Relaxed structures: Fm-3m Co(111) on R-3m GeSb2Te4(0001)

3 cells of Co(111) on 1 of GeSb2Te4(0001), with [11-2] along [1-210]; the film is strained by −0.7% and −0.7% in the plane and +0.8% along its normal. The learned potential PET-MAD placed the film on the substrate, for up to three pairs of terminations. DFT then relaxed up to 6 Å on each side of the interface, with the rest of the substrate held and the rest of the film rigid, and the same atoms of each slab alone.

The interface (Co18Ge2Sb4Te8), relaxed in r2SCAN+rVV10:
32
Lattice="4.2598 0 0 -2.1299 3.6891 0 0 0 50.4" pbc="T T F"
Te 0.002 2.46 6.783
Sb 2.136 1.232 8.482
Te 0.001 0.002 10.493
Ge 0 2.459 12.149
Te 2.13 1.23 13.838
Sb 0 0 15.847
Te 0 2.459 17.547
Te 2.13 1.23 20.502
Sb 0 0 22.202
Te 0 2.459 24.21
Ge 2.13 1.23 25.899
Te -2.12 3.679 27.553
Sb -0.015 2.462 29.485
Te 2.141 1.219 31.304
Co 0.696 1.229 33.507
Co -1.413 2.473 33.508
Co 0.722 3.675 33.511
Co 0.001 0 35.483
Co 2.13 1.228 35.471
Co 0.001 2.459 35.486
Co 1.423 0.005 37.515
Co -0.708 1.234 37.516
Co 1.424 2.463 37.516
Co 2.847 0.011 39.529
Co 0.717 1.241 39.529
Co -1.413 2.471 39.529
Co 0.007 0.011 41.567
Co 2.137 1.241 41.567
Co 0.007 2.471 41.567
Co 1.427 0.011 43.604
Co -0.703 1.241 43.604
Co 1.427 2.471 43.604

The strained slab of Fm-3m Co(111) alone (Co18), relaxed in r2SCAN+rVV10:
18
Lattice="4.2598 0 0 -2.1299 3.6891 0 0 0 24" pbc="T T F"
Co 2.84 0.001 6.993
Co 0.71 1.23 6.993
Co -1.42 2.46 6.993
Co 2.126 1.224 8.948
Co -0.004 2.454 8.948
Co 2.126 3.684 8.948
Co 1.419 0 10.998
Co -0.71 1.23 10.998
Co 1.419 2.46 10.998
Co 2.84 0.001 13.019
Co 0.71 1.231 13.019
Co -1.42 2.46 13.019
Co 0 0.001 15.056
Co 2.13 1.231 15.056
Co 0 2.46 15.056
Co 1.42 0.001 17.093
Co -0.71 1.231 17.093
Co 1.42 2.46 17.093
